Relaxed structures from a DFT study of N2O adsorbed on bare Ir(111)

They can include metastable forms and reference structures, such as a clean host or a free molecule. Learned potentials proposed many of the starting structures, and made any amorphous part.

A slab (Ir64N2O), relaxed in r2SCAN+rVV10 with the first 32 atoms held:
67
Lattice="10.8437 0 0 -5.4218 9.3909 0 0 0 24" pbc="T T F"
Ir 0 1.565 5
Ir 2.711 1.565 5
Ir 5.422 1.565 5
Ir 8.133 1.565 5
Ir -1.355 3.913 5
Ir 1.355 3.913 5
Ir 4.066 3.913 5
Ir 6.777 3.913 5
Ir -2.711 6.261 5
Ir 0 6.261 5
Ir 2.711 6.261 5
Ir 5.422 6.261 5
Ir -4.066 8.608 5
Ir -1.355 8.608 5
Ir 1.355 8.608 5
Ir 4.066 8.608 5
Ir 1.355 0.783 7.213
Ir 4.066 0.783 7.213
Ir 6.777 0.783 7.213
Ir 9.488 0.783 7.213
Ir 0 3.13 7.213
Ir 2.711 3.13 7.213
Ir 5.422 3.13 7.213
Ir 8.133 3.13 7.213
Ir -1.355 5.478 7.213
Ir 1.355 5.478 7.213
Ir 4.066 5.478 7.213
Ir 6.777 5.478 7.213
Ir -2.711 7.826 7.213
Ir 0 7.826 7.213
Ir 2.711 7.826 7.213
Ir 5.422 7.826 7.213
Ir -1.351 2.343 9.389
Ir 1.359 2.34 9.392
Ir 4.072 2.343 9.386
Ir 6.778 2.346 9.386
Ir -2.71 4.698 9.39
Ir 0.005 4.691 9.387
Ir 2.717 4.692 9.39
Ir 5.426 4.705 9.412
Ir -1.354 7.041 9.387
Ir 1.362 7.038 9.388
Ir 4.086 7.031 9.415
Ir -4.063 7.056 9.441
Ir -5.407 9.382 9.407
Ir -2.709 9.383 9.395
Ir -0.001 9.387 9.386
Ir 2.724 9.382 9.389
Ir 0 1.576 11.562
Ir 2.708 1.565 11.558
Ir 5.421 1.56 11.559
Ir 8.127 1.564 11.56
Ir -1.349 3.9 11.56
Ir 1.36 3.907 11.561
Ir 4.058 3.893 11.56
Ir 6.789 3.891 11.558
Ir -2.662 6.223 11.559
Ir 2.692 6.25 11.56
Ir 5.412 6.243 11.62
Ir 0.005 6.257 11.562
Ir -1.338 8.604 11.555
Ir 1.349 8.607 11.558
Ir 4.023 8.628 11.55
Ir -4.062 8.595 11.672
N -4.252 8.296 13.623
O 5.445 6.368 13.659
N 6.059 7.411 14.227

A slab (Ir64N2O), relaxed in r2SCAN+rVV10 with the first 32 atoms held:
67
Lattice="10.8437 0 0 -5.4218 9.3909 0 0 0 24" pbc="T T F"
Ir 0 1.565 5
Ir 2.711 1.565 5
Ir 5.422 1.565 5
Ir 8.133 1.565 5
Ir -1.355 3.913 5
Ir 1.355 3.913 5
Ir 4.066 3.913 5
Ir 6.777 3.913 5
Ir -2.711 6.261 5
Ir 0 6.261 5
Ir 2.711 6.261 5
Ir 5.422 6.261 5
Ir -4.066 8.608 5
Ir -1.355 8.608 5
Ir 1.355 8.608 5
Ir 4.066 8.608 5
Ir 1.355 0.783 7.213
Ir 4.066 0.783 7.213
Ir 6.777 0.783 7.213
Ir 9.488 0.783 7.213
Ir 0 3.13 7.213
Ir 2.711 3.13 7.213
Ir 5.422 3.13 7.213
Ir 8.133 3.13 7.213
Ir -1.355 5.478 7.213
Ir 1.355 5.478 7.213
Ir 4.066 5.478 7.213
Ir 6.777 5.478 7.213
Ir -2.711 7.826 7.213
Ir 0 7.826 7.213
Ir 2.711 7.826 7.213
Ir 5.422 7.826 7.213
Ir -1.348 2.347 9.387
Ir 1.36 2.348 9.389
Ir 4.073 2.346 9.39
Ir 6.782 2.345 9.39
Ir -2.701 4.694 9.391
Ir 0.005 4.704 9.415
Ir 2.712 4.695 9.392
Ir 5.427 4.691 9.389
Ir -4.058 7.039 9.389
Ir -1.34 7.035 9.415
Ir 1.351 7.034 9.415
Ir 4.069 7.039 9.388
Ir -5.416 9.388 9.387
Ir -2.703 9.386 9.389
Ir 0.006 9.383 9.391
Ir 2.716 9.385 9.387
Ir 0.004 1.561 11.562
Ir 2.715 1.562 11.56
Ir 5.428 1.566 11.563
Ir 8.139 1.562 11.562
Ir -1.367 3.89 11.557
Ir 1.377 3.886 11.559
Ir 4.073 3.909 11.565
Ir 6.78 3.908 11.563
Ir -2.735 6.253 11.559
Ir 2.745 6.256 11.559
Ir 5.427 6.259 11.56
Ir -4.064 8.607 11.562
Ir -1.361 8.633 11.559
Ir 1.369 8.63 11.556
Ir 4.072 8.607 11.562
Ir 0.006 6.258 11.679
N 0.001 6.263 13.676
N -0.006 6.279 14.802
O -0.012 6.296 15.982

A slab (Ir64N2O), relaxed in r2SCAN+rVV10 with the first 32 atoms held:
67
Lattice="10.8437 0 0 -5.4218 9.3909 0 0 0 24" pbc="T T F"
Ir 0 1.565 5
Ir 2.711 1.565 5
Ir 5.422 1.565 5
Ir 8.133 1.565 5
Ir -1.355 3.913 5
Ir 1.355 3.913 5
Ir 4.066 3.913 5
Ir 6.777 3.913 5
Ir -2.711 6.261 5
Ir 0 6.261 5
Ir 2.711 6.261 5
Ir 5.422 6.261 5
Ir -4.066 8.608 5
Ir -1.355 8.608 5
Ir 1.355 8.608 5
Ir 4.066 8.608 5
Ir 1.355 0.783 7.213
Ir 4.066 0.783 7.213
Ir 6.777 0.783 7.213
Ir 9.488 0.783 7.213
Ir 0 3.13 7.213
Ir 2.711 3.13 7.213
Ir 5.422 3.13 7.213
Ir 8.133 3.13 7.213
Ir -1.355 5.478 7.213
Ir 1.355 5.478 7.213
Ir 4.066 5.478 7.213
Ir 6.777 5.478 7.213
Ir -2.711 7.826 7.213
Ir 0 7.826 7.213
Ir 2.711 7.826 7.213
Ir 5.422 7.826 7.213
Ir -1.35 2.345 9.393
Ir 1.361 2.345 9.393
Ir 4.072 2.345 9.395
Ir 6.782 2.345 9.394
Ir -2.705 4.693 9.392
Ir 0.005 4.693 9.392
Ir 2.716 4.693 9.392
Ir 5.427 4.692 9.397
Ir -4.06 7.04 9.392
Ir -1.35 7.04 9.392
Ir 1.361 7.041 9.392
Ir 4.072 7.04 9.392
Ir -5.417 9.388 9.393
Ir -2.706 9.387 9.393
Ir 0.005 9.387 9.391
Ir 2.716 9.388 9.393
Ir 0.005 1.562 11.565
Ir 2.715 1.562 11.564
Ir 5.427 1.559 11.563
Ir 8.138 1.562 11.565
Ir -1.349 3.91 11.564
Ir 1.359 3.91 11.564
Ir 4.067 3.91 11.567
Ir 6.787 3.91 11.566
Ir -2.706 6.259 11.563
Ir 0.005 6.258 11.564
Ir 2.716 6.259 11.564
Ir 5.427 6.261 11.564
Ir -4.062 8.605 11.564
Ir -1.35 8.606 11.564
Ir 1.36 8.606 11.564
Ir 4.071 8.605 11.564
O 4.282 3.922 14.627
N 5.458 3.916 14.735
N 6.583 3.911 14.79

A slab (Ir64N2O), relaxed in r2SCAN+rVV10 with the first 32 atoms held:
67
Lattice="10.8437 0 0 -5.4218 9.3909 0 0 0 24" pbc="T T F"
Ir 0 1.565 5
Ir 2.711 1.565 5
Ir 5.422 1.565 5
Ir 8.133 1.565 5
Ir -1.355 3.913 5
Ir 1.355 3.913 5
Ir 4.066 3.913 5
Ir 6.777 3.913 5
Ir -2.711 6.261 5
Ir 0 6.261 5
Ir 2.711 6.261 5
Ir 5.422 6.261 5
Ir -4.066 8.608 5
Ir -1.355 8.608 5
Ir 1.355 8.608 5
Ir 4.066 8.608 5
Ir 1.355 0.783 7.213
Ir 4.066 0.783 7.213
Ir 6.777 0.783 7.213
Ir 9.488 0.783 7.213
Ir 0 3.13 7.213
Ir 2.711 3.13 7.213
Ir 5.422 3.13 7.213
Ir 8.133 3.13 7.213
Ir -1.355 5.478 7.213
Ir 1.355 5.478 7.213
Ir 4.066 5.478 7.213
Ir 6.777 5.478 7.213
Ir -2.711 7.826 7.213
Ir 0 7.826 7.213
Ir 2.711 7.826 7.213
Ir 5.422 7.826 7.213
Ir -1.353 2.346 9.377
Ir 1.361 2.345 9.388
Ir 4.075 2.341 9.383
Ir 6.779 2.341 9.387
Ir -2.701 4.704 9.4
Ir 0.007 4.703 9.394
Ir 2.718 4.694 9.38
Ir 5.43 4.692 9.383
Ir -4.052 7.038 9.398
Ir -1.348 7.043 9.359
Ir 1.354 7.045 9.413
Ir 4.066 7.042 9.393
Ir -5.418 9.384 9.379
Ir -2.697 9.38 9.397
Ir 0.008 9.373 9.417
Ir 2.699 9.377 9.407
Ir 0.003 1.567 11.558
Ir 2.717 1.568 11.557
Ir 5.411 1.589 11.557
Ir 8.143 1.587 11.552
Ir -1.346 3.871 11.554
Ir 1.363 3.91 11.56
Ir 4.07 3.911 11.558
Ir 6.783 3.92 11.558
Ir -2.74 6.239 11.645
Ir 0.029 6.216 11.622
Ir 2.733 6.231 11.558
Ir 5.429 6.25 11.561
Ir -4.099 8.632 11.554
Ir -1.379 8.649 11.626
Ir 4.097 8.607 11.556
Ir 1.4 8.626 11.722
O -1.334 7.053 12.869
N 1.355 8.601 13.647
N 1.324 8.584 14.755

A slab (Ir64N2O), relaxed in r2SCAN+rVV10 with the first 32 atoms held:
67
Lattice="10.8437 0 0 -5.4218 9.3909 0 0 0 24" pbc="T T F"
Ir 0 1.565 5
Ir 2.711 1.565 5
Ir 5.422 1.565 5
Ir 8.133 1.565 5
Ir -1.355 3.913 5
Ir 1.355 3.913 5
Ir 4.066 3.913 5
Ir 6.777 3.913 5
Ir -2.711 6.261 5
Ir 0 6.261 5
Ir 2.711 6.261 5
Ir 5.422 6.261 5
Ir -4.066 8.608 5
Ir -1.355 8.608 5
Ir 1.355 8.608 5
Ir 4.066 8.608 5
Ir 1.355 0.783 7.213
Ir 4.066 0.783 7.213
Ir 6.777 0.783 7.213
Ir 9.488 0.783 7.213
Ir 0 3.13 7.213
Ir 2.711 3.13 7.213
Ir 5.422 3.13 7.213
Ir 8.133 3.13 7.213
Ir -1.355 5.478 7.213
Ir 1.355 5.478 7.213
Ir 4.066 5.478 7.213
Ir 6.777 5.478 7.213
Ir -2.711 7.826 7.213
Ir 0 7.826 7.213
Ir 2.711 7.826 7.213
Ir 5.422 7.826 7.213
Ir 0.004 0.002 9.399
Ir 5.426 -0.001 9.386
Ir -1.337 2.339 9.409
Ir 1.347 2.337 9.412
Ir 4.067 2.342 9.386
Ir 6.786 2.341 9.388
Ir -2.703 4.69 9.39
Ir 0.006 4.686 9.386
Ir 2.715 4.692 9.386
Ir 5.427 4.712 9.401
Ir -4.061 7.042 9.38
Ir -1.35 7.041 9.386
Ir 1.361 7.04 9.384
Ir 4.073 7.043 9.379
Ir -2.727 9.383 9.404
Ir 2.736 9.382 9.4
Ir 2.741 1.556 11.554
Ir 5.425 1.566 11.556
Ir 8.109 1.557 11.554
Ir -1.363 3.934 11.556
Ir 1.375 3.93 11.555
Ir 4.077 3.921 11.555
Ir 6.774 3.916 11.557
Ir -2.662 6.236 11.559
Ir 2.673 6.239 11.559
Ir 5.431 6.229 11.63
Ir 0.007 6.267 11.561
Ir -4.023 8.596 11.62
Ir -1.352 8.606 11.557
Ir 1.359 8.604 11.556
Ir 4.024 8.61 11.624
Ir 0.004 1.602 11.721
O 5.421 7.826 12.888
N 0.002 1.546 13.645
N 0.001 1.509 14.753

A slab (Ir64N2O), relaxed in rev-vdW-DF2 with the first 32 atoms held:
67
Lattice="10.9141 0 0 -5.4571 9.4519 0 0 0 24.156" pbc="T T F"
Ir 0 1.575 5.033
Ir 2.729 1.575 5.033
Ir 5.457 1.575 5.033
Ir 8.186 1.575 5.033
Ir -1.364 3.938 5.033
Ir 1.364 3.938 5.033
Ir 4.092 3.938 5.033
Ir 6.821 3.938 5.033
Ir -2.729 6.302 5.033
Ir 0 6.302 5.033
Ir 2.729 6.302 5.033
Ir 5.457 6.302 5.033
Ir -4.092 8.664 5.033
Ir -1.364 8.664 5.033
Ir 1.364 8.664 5.033
Ir 4.092 8.664 5.033
Ir 1.364 0.788 7.26
Ir 4.092 0.788 7.26
Ir 6.821 0.788 7.26
Ir 9.55 0.788 7.26
Ir 0 3.15 7.26
Ir 2.729 3.15 7.26
Ir 5.457 3.15 7.26
Ir 8.186 3.15 7.26
Ir -1.364 5.514 7.26
Ir 1.364 5.514 7.26
Ir 4.092 5.514 7.26
Ir 6.821 5.514 7.26
Ir -2.729 7.877 7.26
Ir 0 7.877 7.26
Ir 2.729 7.877 7.26
Ir 5.457 7.877 7.26
Ir -1.361 2.358 9.449
Ir 4.098 2.359 9.447
Ir 6.822 2.362 9.446
Ir -2.729 4.728 9.45
Ir 0.004 4.722 9.448
Ir -1.363 7.087 9.447
Ir 1.37 7.085 9.448
Ir -0.001 9.449 9.446
Ir 2.741 9.443 9.449
Ir 1.367 2.356 9.452
Ir 2.733 4.723 9.45
Ir 5.461 4.737 9.473
Ir -4.091 7.102 9.502
Ir 4.112 7.077 9.476
Ir -5.442 9.443 9.469
Ir -2.729 9.444 9.457
Ir -0.002 1.587 11.637
Ir 2.726 1.577 11.633
Ir 5.455 1.571 11.634
Ir 8.179 1.575 11.635
Ir -1.359 3.926 11.636
Ir 1.368 3.933 11.637
Ir 4.084 3.919 11.634
Ir 6.832 3.917 11.633
Ir -2.679 6.264 11.634
Ir 0.005 6.298 11.637
Ir 2.708 6.291 11.636
Ir -1.347 8.66 11.63
Ir 1.357 8.664 11.633
Ir 4.047 8.685 11.625
Ir 5.445 6.283 11.696
Ir -4.09 8.652 11.747
N -4.274 8.35 13.707
O 5.483 6.411 13.752
N 6.106 7.461 14.318

A slab (Ir64N2O), relaxed in vdW-DF2 with the first 32 atoms held:
67
Lattice="11.2731 0 0 -5.6365 9.7628 0 0 0 24.9504" pbc="T T F"
Ir 0 1.627 5.198
Ir 2.818 1.627 5.198
Ir 5.637 1.627 5.198
Ir 8.455 1.627 5.198
Ir -1.409 4.068 5.198
Ir 1.409 4.068 5.198
Ir 4.227 4.068 5.198
Ir 7.045 4.068 5.198
Ir -2.818 6.509 5.198
Ir 0 6.509 5.198
Ir 2.818 6.509 5.198
Ir 5.637 6.509 5.198
Ir -4.227 8.949 5.198
Ir -1.409 8.949 5.198
Ir 1.409 8.949 5.198
Ir 4.227 8.949 5.198
Ir 1.409 0.814 7.499
Ir 4.227 0.814 7.499
Ir 7.045 0.814 7.499
Ir 9.864 0.814 7.499
Ir 0 3.254 7.499
Ir 2.818 3.254 7.499
Ir 5.637 3.254 7.499
Ir 8.455 3.254 7.499
Ir -1.409 5.695 7.499
Ir 1.409 5.695 7.499
Ir 4.227 5.695 7.499
Ir 7.045 5.695 7.499
Ir -2.818 8.136 7.499
Ir 0 8.136 7.499
Ir 2.818 8.136 7.499
Ir 5.637 8.136 7.499
Ir -1.404 2.437 9.748
Ir 4.231 2.441 9.739
Ir 7.041 2.447 9.742
Ir 0.002 4.88 9.746
Ir -1.425 7.327 9.745
Ir 1.421 7.322 9.744
Ir 2.833 9.748 9.746
Ir -0.004 9.759 9.74
Ir 1.41 2.432 9.75
Ir -2.82 4.888 9.757
Ir 2.824 4.882 9.754
Ir 5.644 4.927 9.811
Ir 4.274 7.302 9.818
Ir 7.015 7.313 9.848
Ir -2.834 9.744 9.775
Ir -5.619 9.751 9.788
Ir 5.637 1.627 12.008
Ir 8.447 1.627 12.012
Ir -0.014 1.67 12.014
Ir 2.841 1.651 12.006
Ir 4.193 4.021 12.003
Ir 7.088 4.01 12.011
Ir -1.398 4.064 12.018
Ir 1.409 4.065 12.017
Ir -2.731 6.477 12.014
Ir 0.007 6.509 12.013
Ir 2.751 6.504 12.012
Ir -1.368 8.951 12.006
Ir 1.402 8.956 12.009
Ir 4.166 9.008 12.015
Ir 5.618 6.475 12.197
Ir -4.204 9.002 12.177
O 5.613 6.434 13.988
N -4.194 9.034 14.189
N -4.18 9.059 15.303

A slab (Ir64N2O), relaxed in rev-vdW-DF2 with the first 32 atoms held:
67
Lattice="10.9141 0 0 -5.4571 9.4519 0 0 0 24.156" pbc="T T F"
Ir 0 1.575 5.033
Ir 2.729 1.575 5.033
Ir 5.457 1.575 5.033
Ir 8.186 1.575 5.033
Ir -1.364 3.938 5.033
Ir 1.364 3.938 5.033
Ir 4.092 3.938 5.033
Ir 6.821 3.938 5.033
Ir -2.729 6.302 5.033
Ir 0 6.302 5.033
Ir 2.729 6.302 5.033
Ir 5.457 6.302 5.033
Ir -4.092 8.664 5.033
Ir -1.364 8.664 5.033
Ir 1.364 8.664 5.033
Ir 4.092 8.664 5.033
Ir 1.364 0.788 7.26
Ir 4.092 0.788 7.26
Ir 6.821 0.788 7.26
Ir 9.55 0.788 7.26
Ir 0 3.15 7.26
Ir 2.729 3.15 7.26
Ir 5.457 3.15 7.26
Ir 8.186 3.15 7.26
Ir -1.364 5.514 7.26
Ir 1.364 5.514 7.26
Ir 4.092 5.514 7.26
Ir 6.821 5.514 7.26
Ir -2.729 7.877 7.26
Ir 0 7.877 7.26
Ir 2.729 7.877 7.26
Ir 5.457 7.877 7.26
Ir 5.461 -0.001 9.447
Ir 4.093 2.358 9.446
Ir 6.83 2.357 9.449
Ir 0.005 4.718 9.448
Ir 2.731 4.722 9.448
Ir -4.088 7.088 9.443
Ir -1.359 7.088 9.447
Ir 1.369 7.086 9.446
Ir 4.099 7.088 9.442
Ir 0.003 0.003 9.462
Ir -1.346 2.354 9.472
Ir 1.354 2.353 9.475
Ir -2.721 4.721 9.451
Ir 5.461 4.743 9.462
Ir -2.745 9.444 9.465
Ir 2.752 9.442 9.462
Ir 2.759 1.566 11.63
Ir 5.459 1.577 11.632
Ir 8.16 1.568 11.631
Ir 4.102 3.945 11.63
Ir 6.817 3.94 11.633
Ir -1.374 3.962 11.633
Ir 1.383 3.957 11.632
Ir -2.682 6.278 11.634
Ir 0.005 6.308 11.637
Ir 2.689 6.281 11.635
Ir -1.361 8.663 11.634
Ir 1.366 8.661 11.633
Ir 5.464 6.269 11.703
Ir -4.05 8.652 11.693
Ir 4.051 8.664 11.697
Ir 0.002 1.615 11.795
O 5.456 7.876 12.976
N 0.001 1.572 13.728
N 0.001 1.553 14.845

A slab (Ir64N2O), relaxed in vdW-DF2 with the first 32 atoms held:
67
Lattice="11.2731 0 0 -5.6365 9.7628 0 0 0 24.9504" pbc="T T F"
Ir 0 1.627 5.198
Ir 2.818 1.627 5.198
Ir 5.637 1.627 5.198
Ir 8.455 1.627 5.198
Ir -1.409 4.068 5.198
Ir 1.409 4.068 5.198
Ir 4.227 4.068 5.198
Ir 7.045 4.068 5.198
Ir -2.818 6.509 5.198
Ir 0 6.509 5.198
Ir 2.818 6.509 5.198
Ir 5.637 6.509 5.198
Ir -4.227 8.949 5.198
Ir -1.409 8.949 5.198
Ir 1.409 8.949 5.198
Ir 4.227 8.949 5.198
Ir 1.409 0.814 7.499
Ir 4.227 0.814 7.499
Ir 7.045 0.814 7.499
Ir 9.864 0.814 7.499
Ir 0 3.254 7.499
Ir 2.818 3.254 7.499
Ir 5.637 3.254 7.499
Ir 8.455 3.254 7.499
Ir -1.409 5.695 7.499
Ir 1.409 5.695 7.499
Ir 4.227 5.695 7.499
Ir 7.045 5.695 7.499
Ir -2.818 8.136 7.499
Ir 0 8.136 7.499
Ir 2.818 8.136 7.499
Ir 5.637 8.136 7.499
Ir 5.638 0.002 9.749
Ir 4.225 2.436 9.747
Ir -4.225 7.324 9.748
Ir 1.414 7.319 9.748
Ir 4.235 7.326 9.748
Ir 0.002 0 9.772
Ir -1.388 2.43 9.784
Ir 1.393 2.428 9.79
Ir 7.054 2.437 9.751
Ir -2.813 4.877 9.755
Ir 0.003 4.872 9.75
Ir 2.82 4.878 9.752
Ir 5.639 4.906 9.77
Ir -1.406 7.323 9.75
Ir -2.843 9.755 9.772
Ir 2.844 9.754 9.769
Ir 2.852 1.613 12.009
Ir 5.636 1.631 12.011
Ir 8.422 1.618 12.011
Ir -1.426 4.095 12.011
Ir 1.435 4.092 12.01
Ir 4.239 4.08 12.009
Ir 7.036 4.073 12.012
Ir -2.757 6.481 12.015
Ir 0.006 6.52 12.016
Ir 2.765 6.484 12.014
Ir 1.409 8.947 12.011
Ir -1.41 8.95 12.013
Ir 5.647 6.429 12.114
Ir -4.136 8.955 12.099
Ir 4.13 8.974 12.102
Ir 0.002 1.687 12.203
O 5.628 8.143 13.302
N -0.003 1.626 14.2
N -0.005 1.591 15.316
